Relaxed structures: Im-3m Li(110) on Pnma Fe3C(010)

11 cells of Li(110) on 4 of Fe3C(010), with [1-15] along [001]; the film is strained by +3.3% and −3.3% in the plane and +0.3% along its normal. The learned potential PET-MAD placed the film on the substrate, for up to three pairs of terminations. DFT then relaxed up to 6 Å on each side of the interface, with the rest of the substrate held and the rest of the film rigid, and the same atoms of each slab alone.

The interface (C32Fe96Li55), relaxed in r2SCAN+rVV10:
183
Lattice="9.0766 0 0 0 10.3359 0 0 0 36" pbc="T T F"
Fe 3.007 0.905 6.518
Fe 7.545 0.905 6.518
Fe 3.801 3.489 6.518
Fe 8.339 3.489 6.518
Fe 3.007 6.073 6.518
Fe 7.545 6.073 6.518
Fe 3.801 8.657 6.518
Fe 8.339 8.657 6.518
Fe 0.738 1.679 7.317
Fe 5.276 1.679 7.317
Fe 1.532 4.263 7.317
Fe 6.07 4.263 7.317
Fe 0.738 6.847 7.317
Fe 5.276 6.847 7.317
Fe 1.532 9.431 7.317
Fe 6.07 9.431 7.317
C 1.986 0.647 8.547
C 6.524 0.647 8.547
Fe 3.009 2.386 8.547
Fe 7.547 2.386 8.547
C 0.283 3.231 8.547
C 4.822 3.231 8.547
Fe 3.798 4.97 8.547
Fe 8.337 4.97 8.547
C 1.986 5.815 8.547
C 6.524 5.815 8.547
Fe 3.009 7.554 8.547
Fe 7.547 7.554 8.547
C 0.283 8.399 8.547
C 4.822 8.399 8.547
Fe 3.798 10.138 8.547
Fe 8.337 10.138 8.547
Fe 0.738 1.679 9.778
Fe 5.276 1.679 9.778
Fe 1.532 4.263 9.778
Fe 6.07 4.263 9.778
Fe 0.738 6.847 9.778
Fe 5.276 6.847 9.778
Fe 1.532 9.431 9.778
Fe 6.07 9.431 9.778
Fe 3.007 0.905 10.577
Fe 7.545 0.905 10.577
Fe 3.801 3.489 10.577
Fe 8.339 3.489 10.577
Fe 3.007 6.073 10.577
Fe 7.545 6.073 10.577
Fe 3.801 8.657 10.577
Fe 8.339 8.657 10.577
Fe 0.74 0.198 11.807
Fe 5.278 0.198 11.807
C 4.255 1.937 11.807
C 8.793 1.937 11.807
Fe 1.529 2.782 11.807
Fe 6.068 2.782 11.807
C 2.552 4.521 11.807
C 7.091 4.521 11.807
Fe 0.74 5.366 11.807
Fe 5.278 5.366 11.807
C 4.255 7.105 11.807
C 8.793 7.105 11.807
Fe 1.529 7.95 11.807
Fe 6.068 7.95 11.807
C 2.552 9.689 11.807
C 7.091 9.689 11.807
Fe 3.007 0.905 13.037
Fe 7.545 0.905 13.037
Fe 3.801 3.489 13.037
Fe 8.339 3.489 13.037
Fe 3.007 6.073 13.037
Fe 7.545 6.073 13.037
Fe 3.801 8.657 13.037
Fe 8.339 8.657 13.037
Fe 0.725 1.681 13.816
Fe 5.263 1.682 13.822
Fe 1.539 4.271 13.819
Fe 6.074 4.266 13.822
Fe 5.261 6.849 13.816
Fe 0.728 6.85 13.824
Fe 1.536 9.433 13.822
Fe 6.082 9.437 13.816
C 1.971 0.651 15.035
C 6.534 0.656 15.025
C 0.274 3.243 15.02
C 4.819 3.235 15.039
C 1.991 5.827 15.031
C 6.516 5.819 15.036
C 0.291 8.399 15.046
C 4.814 8.414 15.018
Fe 3.008 2.396 15.112
Fe 7.544 2.407 15.103
Fe 3.799 4.984 15.106
Fe 8.321 4.98 15.11
Fe 3.001 7.579 15.12
Fe 7.553 7.562 15.12
Fe 3.781 10.15 15.113
Fe 8.343 10.151 15.11
Fe 0.757 1.718 16.24
Fe 5.301 1.697 16.25
Fe 1.5 4.284 16.242
Fe 5.291 6.878 16.233
Fe 6.038 9.463 16.239
Fe 6.038 4.286 16.265
Fe 0.75 6.85 16.262
Fe 1.502 9.459 16.272
Fe 3.001 0.896 17.189
Fe 7.55 0.908 17.158
Fe 3.807 3.478 17.167
Fe 8.321 3.499 17.185
Fe 3.005 6.069 17.161
Fe 7.543 6.057 17.193
Fe 8.359 8.648 17.175
Fe 3.798 8.672 17.206
C 4.378 1.874 18.092
C 8.906 1.909 18.086
C 2.445 4.464 18.086
C 4.379 7.052 18.08
C 6.984 9.646 18.066
C 6.944 4.449 18.177
C 8.885 7.056 18.21
Fe 6.112 7.919 18.238
C 2.435 9.63 18.199
Fe 0.747 0.245 18.298
Fe 5.292 0.177 18.32
Fe 6.094 2.715 18.325
Fe 1.558 2.763 18.31
Fe 0.734 5.331 18.292
Fe 5.223 5.34 18.288
Fe 1.567 7.891 18.252
Li 3.176 0.917 19.681
Li 7.69 0.933 19.68
Li 3.68 3.422 19.672
Li 8.478 3.482 19.694
Li 3.089 5.991 19.705
Li 7.387 6.047 19.652
Li 3.965 8.476 19.734
Li 8.107 8.74 19.661
Li 0.563 6.797 20.432
Li 1.619 9.326 20.384
Li 6.059 4.019 20.593
Li 5.605 0.681 21.271
Li 0.955 1.509 21.432
Li 1.441 4.336 21.75
Li 5.94 8.04 21.801
Li 4.599 5.502 22.33
Li 8.685 9.328 22.436
Li 3.826 2.62 22.47
Li 7.424 2.658 22.504
Li 7.984 5.814 22.502
Li 2.273 7.304 22.472
Li 3.217 9.987 22.554
Li 8.057 0.928 24.761
Li 2.281 1.868 24.761
Li 5.582 2.807 24.761
Li 8.882 3.747 24.761
Li 3.106 4.686 24.761
Li 6.407 5.626 24.761
Li 0.631 6.566 24.761
Li 3.931 7.505 24.761
Li 7.232 8.445 24.761
Li 1.456 9.385 24.761
Li 4.756 10.324 24.761
Li 6.411 0.447 27.183
Li 0.635 1.387 27.183
Li 3.936 2.326 27.183
Li 7.236 3.266 27.183
Li 1.46 4.206 27.183
Li 4.761 5.145 27.183
Li 8.061 6.085 27.183
Li 2.285 7.025 27.183
Li 5.586 7.964 27.183
Li 8.886 8.904 27.183
Li 3.111 9.844 27.183
Li 8.059 0.931 29.55
Li 2.283 1.871 29.55
Li 5.583 2.811 29.55
Li 8.884 3.75 29.55
Li 3.108 4.69 29.55
Li 6.409 5.629 29.55
Li 0.632 6.569 29.55
Li 3.933 7.509 29.55
Li 7.234 8.448 29.55
Li 1.458 9.388 29.55
Li 4.758 10.328 29.55

The strained slab of Im-3m Li(110) alone (Li55), relaxed in r2SCAN+rVV10:
55
Lattice="9.0766 0 0 0 10.3359 0 0 0 23.04" pbc="T T F"
Li 8.065 0.929 6.734
Li 2.289 1.869 6.734
Li 5.59 2.808 6.734
Li 8.89 3.748 6.734
Li 3.114 4.688 6.734
Li 6.415 5.627 6.734
Li 0.639 6.567 6.734
Li 3.939 7.506 6.734
Li 7.24 8.446 6.734
Li 1.464 9.386 6.734
Li 4.764 10.325 6.734
Li 6.417 0.449 9.099
Li 0.641 1.388 9.099
Li 3.942 2.328 9.099
Li 7.242 3.268 9.099
Li 1.466 4.207 9.099
Li 4.767 5.147 9.099
Li 8.067 6.086 9.099
Li 2.291 7.026 9.099
Li 5.592 7.966 9.099
Li 8.892 8.905 9.099
Li 3.116 9.845 9.099
Li 8.063 0.924 11.517
Li 2.287 1.864 11.517
Li 5.588 2.804 11.517
Li 8.889 3.743 11.517
Li 3.113 4.683 11.517
Li 6.413 5.622 11.517
Li 0.637 6.562 11.517
Li 3.938 7.502 11.517
Li 7.238 8.441 11.517
Li 1.462 9.381 11.517
Li 4.763 10.321 11.517
Li 6.418 0.444 13.939
Li 0.642 1.383 13.939
Li 3.942 2.323 13.939
Li 7.243 3.263 13.939
Li 1.467 4.202 13.939
Li 4.767 5.142 13.939
Li 8.068 6.081 13.939
Li 2.292 7.021 13.939
Li 5.593 7.961 13.939
Li 8.893 8.9 13.939
Li 3.117 9.84 13.939
Li 8.065 0.928 16.306
Li 2.289 1.867 16.306
Li 5.59 2.807 16.306
Li 8.89 3.747 16.306
Li 3.115 4.686 16.306
Li 6.415 5.626 16.306
Li 0.639 6.566 16.306
Li 3.94 7.505 16.306
Li 7.24 8.445 16.306
Li 1.464 9.384 16.306
Li 4.765 10.324 16.306

The interface (C32Fe96Li55), relaxed in r2SCAN+rVV10:
183
Lattice="9.0766 0 0 0 10.3359 0 0 0 38.4" pbc="T T F"
C 1.986 0.647 7.643
C 6.524 0.647 7.643
Fe 3.009 2.386 7.643
Fe 7.547 2.386 7.643
C 0.283 3.231 7.643
C 4.822 3.231 7.643
Fe 3.798 4.97 7.643
Fe 8.337 4.97 7.643
C 1.986 5.815 7.643
C 6.524 5.815 7.643
Fe 3.009 7.554 7.643
Fe 7.547 7.554 7.643
C 0.283 8.399 7.643
C 4.822 8.399 7.643
Fe 3.798 10.138 7.643
Fe 8.337 10.138 7.643
Fe 0.738 1.679 8.873
Fe 5.276 1.679 8.873
Fe 1.532 4.263 8.873
Fe 6.07 4.263 8.873
Fe 0.738 6.847 8.873
Fe 5.276 6.847 8.873
Fe 1.532 9.431 8.873
Fe 6.07 9.431 8.873
Fe 3.007 0.905 9.672
Fe 7.545 0.905 9.672
Fe 3.801 3.489 9.672
Fe 8.339 3.489 9.672
Fe 3.007 6.073 9.672
Fe 7.545 6.073 9.672
Fe 3.801 8.657 9.672
Fe 8.339 8.657 9.672
Fe 0.74 0.198 10.902
Fe 5.278 0.198 10.902
C 4.255 1.937 10.902
C 8.793 1.937 10.902
Fe 1.529 2.782 10.902
Fe 6.068 2.782 10.902
C 2.552 4.521 10.902
C 7.091 4.521 10.902
Fe 0.74 5.366 10.902
Fe 5.278 5.366 10.902
C 4.255 7.105 10.902
C 8.793 7.105 10.902
Fe 1.529 7.95 10.902
Fe 6.068 7.95 10.902
C 2.552 9.689 10.902
C 7.091 9.689 10.902
Fe 3.007 0.905 12.133
Fe 7.545 0.905 12.133
Fe 3.801 3.489 12.133
Fe 8.339 3.489 12.133
Fe 3.007 6.073 12.133
Fe 7.545 6.073 12.133
Fe 3.801 8.657 12.133
Fe 8.339 8.657 12.133
Fe 0.738 1.679 12.932
Fe 5.276 1.679 12.932
Fe 1.532 4.263 12.932
Fe 6.07 4.263 12.932
Fe 0.738 6.847 12.932
Fe 5.276 6.847 12.932
Fe 1.532 9.431 12.932
Fe 6.07 9.431 12.932
C 1.986 0.647 14.162
C 6.524 0.647 14.162
Fe 3.009 2.386 14.162
Fe 7.547 2.386 14.162
C 0.283 3.231 14.162
C 4.822 3.231 14.162
Fe 3.798 4.97 14.162
Fe 8.337 4.97 14.162
C 1.986 5.815 14.162
C 6.524 5.815 14.162
Fe 3.009 7.554 14.162
Fe 7.547 7.554 14.162
C 0.283 8.399 14.162
C 4.822 8.399 14.162
Fe 3.798 10.138 14.162
Fe 8.337 10.138 14.162
Fe 0.728 1.678 15.383
Fe 5.289 1.686 15.402
Fe 6.08 4.239 15.407
Fe 1.538 4.255 15.378
Fe 0.736 6.848 15.39
Fe 5.279 6.854 15.396
Fe 1.552 9.413 15.389
Fe 6.074 9.422 15.395
Fe 2.994 0.909 16.178
Fe 7.536 0.904 16.232
Fe 3.815 3.49 16.198
Fe 8.333 3.494 16.193
Fe 3.001 6.072 16.193
Fe 7.53 6.07 16.191
Fe 3.805 8.653 16.215
Fe 8.362 8.681 16.179
Fe 0.733 0.21 17.402
Fe 5.254 0.189 17.401
C 4.234 1.924 17.405
C 8.805 1.933 17.392
Fe 1.513 2.801 17.416
C 2.531 4.519 17.384
C 7.027 4.493 17.384
Fe 0.737 5.352 17.404
Fe 5.253 5.356 17.412
C 4.247 7.095 17.398
C 8.812 7.085 17.37
C 2.528 9.673 17.376
C 7.036 9.677 17.384
Fe 1.518 7.93 17.479
Fe 6.029 7.949 17.495
Fe 6.031 2.759 17.563
Fe 2.989 0.881 18.608
Fe 8.255 3.493 18.635
Fe 7.518 6.045 18.603
Fe 3.019 6.056 18.636
Fe 8.242 8.631 18.588
Fe 7.579 0.852 18.701
Fe 3.669 3.446 18.658
Fe 3.715 8.645 18.707
Fe 0.831 1.795 19.42
Fe 0.566 6.793 19.436
Fe 1.386 9.456 19.372
Fe 5.123 1.541 19.478
Fe 5.82 4.337 19.473
Fe 1.444 4.399 19.49
Fe 5.222 6.82 19.469
Fe 5.921 9.494 19.452
Li 7.24 2.506 20.905
Li 8.094 5.067 20.891
Li 2.514 7.494 20.933
Li 7.591 7.718 20.928
Li 3.227 2.481 21.029
Li 8.645 10.241 21.047
Li 3.617 5.099 21.052
Li 3.255 10.223 21.053
Li 4.96 8.115 21.691
Li 6.007 0.332 21.779
Li 0.683 3.018 21.78
Li 5.936 5.454 22.786
Li 0.63 6.226 22.897
Li 1.191 9.032 23.37
Li 5.199 2.629 23.451
Li 1.967 1.438 23.73
Li 7.877 0.894 23.839
Li 2.656 4.303 23.766
Li 7.04 8.218 23.778
Li 8.253 3.846 23.915
Li 3.593 7.093 23.886
Li 4.374 9.992 23.928
Li 6.057 0.211 26.141
Li 0.281 1.151 26.141
Li 3.582 2.091 26.141
Li 6.882 3.03 26.141
Li 1.106 3.97 26.141
Li 4.407 4.909 26.141
Li 7.708 5.849 26.141
Li 1.932 6.789 26.141
Li 5.232 7.728 26.141
Li 8.533 8.668 26.141
Li 2.757 9.607 26.141
Li 7.712 0.67 28.563
Li 1.936 1.61 28.563
Li 5.237 2.55 28.563
Li 8.537 3.489 28.563
Li 2.761 4.429 28.563
Li 6.062 5.368 28.563
Li 0.286 6.308 28.563
Li 3.586 7.248 28.563
Li 6.887 8.187 28.563
Li 1.111 9.127 28.563
Li 4.412 10.066 28.563
Li 6.059 0.215 30.93
Li 0.283 1.154 30.93
Li 3.584 2.094 30.93
Li 6.884 3.034 30.93
Li 1.108 3.973 30.93
Li 4.409 4.913 30.93
Li 7.709 5.852 30.93
Li 1.933 6.792 30.93
Li 5.234 7.732 30.93
Li 8.535 8.671 30.93
Li 2.759 9.611 30.93

The interface (C32Fe96Li55), relaxed in r2SCAN+rVV10:
183
Lattice="9.0766 0 0 0 10.3359 0 0 0 36" pbc="T T F"
Fe 0.738 1.679 6.577
Fe 5.276 1.679 6.577
Fe 1.532 4.263 6.577
Fe 6.07 4.263 6.577
Fe 0.738 6.847 6.577
Fe 5.276 6.847 6.577
Fe 1.532 9.431 6.577
Fe 6.07 9.431 6.577
C 1.986 0.647 7.807
C 6.524 0.647 7.807
Fe 3.009 2.386 7.807
Fe 7.547 2.386 7.807
C 0.283 3.231 7.807
C 4.822 3.231 7.807
Fe 3.798 4.97 7.807
Fe 8.337 4.97 7.807
C 1.986 5.815 7.807
C 6.524 5.815 7.807
Fe 3.009 7.554 7.807
Fe 7.547 7.554 7.807
C 0.283 8.399 7.807
C 4.822 8.399 7.807
Fe 3.798 10.138 7.807
Fe 8.337 10.138 7.807
Fe 0.738 1.679 9.037
Fe 5.276 1.679 9.037
Fe 1.532 4.263 9.037
Fe 6.07 4.263 9.037
Fe 0.738 6.847 9.037
Fe 5.276 6.847 9.037
Fe 1.532 9.431 9.037
Fe 6.07 9.431 9.037
Fe 3.007 0.905 9.837
Fe 7.545 0.905 9.837
Fe 3.801 3.489 9.837
Fe 8.339 3.489 9.837
Fe 3.007 6.073 9.837
Fe 7.545 6.073 9.837
Fe 3.801 8.657 9.837
Fe 8.339 8.657 9.837
Fe 0.74 0.198 11.067
Fe 5.278 0.198 11.067
C 4.255 1.937 11.067
C 8.793 1.937 11.067
Fe 1.529 2.782 11.067
Fe 6.068 2.782 11.067
C 2.552 4.521 11.067
C 7.091 4.521 11.067
Fe 0.74 5.366 11.067
Fe 5.278 5.366 11.067
C 4.255 7.105 11.067
C 8.793 7.105 11.067
Fe 1.529 7.95 11.067
Fe 6.068 7.95 11.067
C 2.552 9.689 11.067
C 7.091 9.689 11.067
Fe 3.007 0.905 12.297
Fe 7.545 0.905 12.297
Fe 3.801 3.489 12.297
Fe 8.339 3.489 12.297
Fe 3.007 6.073 12.297
Fe 7.545 6.073 12.297
Fe 3.801 8.657 12.297
Fe 8.339 8.657 12.297
Fe 0.738 1.679 13.097
Fe 5.276 1.679 13.097
Fe 1.532 4.263 13.097
Fe 6.07 4.263 13.097
Fe 0.738 6.847 13.097
Fe 5.276 6.847 13.097
Fe 1.532 9.431 13.097
Fe 6.07 9.431 13.097
C 6.525 0.649 14.331
C 1.989 0.651 14.329
Fe 3.019 2.381 14.322
Fe 7.55 2.381 14.318
C 0.277 3.235 14.327
C 4.822 3.232 14.334
Fe 3.793 4.961 14.318
Fe 8.332 4.966 14.316
C 1.991 5.818 14.33
C 6.53 5.819 14.328
Fe 3.014 7.548 14.307
Fe 7.557 7.55 14.321
C 0.285 8.402 14.331
C 4.817 8.404 14.327
Fe 3.793 10.136 14.311
Fe 8.331 10.132 14.322
Fe 0.739 1.694 15.556
Fe 5.282 1.688 15.567
Fe 1.53 4.271 15.556
Fe 6.065 4.275 15.558
Fe 0.749 6.864 15.564
Fe 5.279 6.858 15.551
Fe 1.529 9.445 15.559
Fe 6.062 9.448 15.566
Fe 3.007 0.922 16.331
Fe 7.538 0.915 16.336
Fe 3.81 3.5 16.347
Fe 8.342 3.506 16.331
Fe 3 6.082 16.325
Fe 7.54 6.084 16.331
Fe 3.803 8.668 16.312
Fe 8.349 8.665 16.34
Fe 0.72 0.179 17.596
C 4.347 1.912 17.635
C 8.867 1.933 17.599
Fe 6.094 2.741 17.612
Fe 1.544 2.761 17.617
C 2.477 4.511 17.601
C 7.003 4.505 17.604
Fe 0.722 5.323 17.61
Fe 5.247 5.34 17.602
C 4.328 7.089 17.592
C 8.87 7.074 17.614
Fe 1.54 7.908 17.641
Fe 6.086 7.913 17.604
C 2.467 9.662 17.605
C 7.022 9.66 17.619
Fe 5.279 0.153 17.661
Fe 3.035 0.876 18.678
Fe 7.604 0.878 18.694
Fe 3.739 3.456 18.714
Fe 8.31 3.476 18.698
Fe 7.55 6.048 18.685
Fe 3.022 6.064 18.689
Fe 3.791 8.648 18.655
Fe 8.329 8.63 18.697
Li 5.982 4.214 19.71
Li 1.453 9.399 19.717
Li 0.858 1.638 19.8
Li 5.328 1.635 19.773
Li 0.661 6.714 19.781
Li 5.351 6.801 19.817
Li 6.179 9.273 19.842
Li 1.421 4.236 19.9
Li 3.94 10.027 20.898
Li 7.527 2.398 21.011
Li 2.805 7.634 20.969
Li 3.737 5.012 21.218
Li 8.395 10.331 21.274
Li 3.168 2.261 21.425
Li 7.819 5.169 21.49
Li 8.035 7.837 21.762
Li 0.634 3.016 22.538
Li 5.057 7.568 22.511
Li 5.849 0.381 22.592
Li 5.61 3.487 22.555
Li 1.449 5.97 22.599
Li 1.841 10.02 22.565
Li 7.245 0.435 24.778
Li 1.469 1.375 24.778
Li 4.769 2.315 24.778
Li 8.07 3.254 24.778
Li 2.294 4.194 24.778
Li 5.594 5.134 24.778
Li 8.895 6.073 24.778
Li 3.119 7.013 24.778
Li 6.419 7.952 24.778
Li 0.643 8.892 24.778
Li 3.944 9.832 24.778
Li 8.899 0.894 27.201
Li 3.123 1.834 27.201
Li 6.424 2.774 27.201
Li 0.648 3.713 27.201
Li 3.949 4.653 27.201
Li 7.249 5.592 27.201
Li 1.473 6.532 27.201
Li 4.774 7.472 27.201
Li 8.074 8.411 27.201
Li 2.298 9.351 27.201
Li 5.599 10.291 27.201
Li 7.246 0.439 29.568
Li 1.47 1.379 29.568
Li 4.771 2.318 29.568
Li 8.072 3.258 29.568
Li 2.296 4.197 29.568
Li 5.596 5.137 29.568
Li 8.897 6.077 29.568
Li 3.121 7.016 29.568
Li 6.421 7.956 29.568
Li 0.645 8.896 29.568
Li 3.946 9.835 29.568
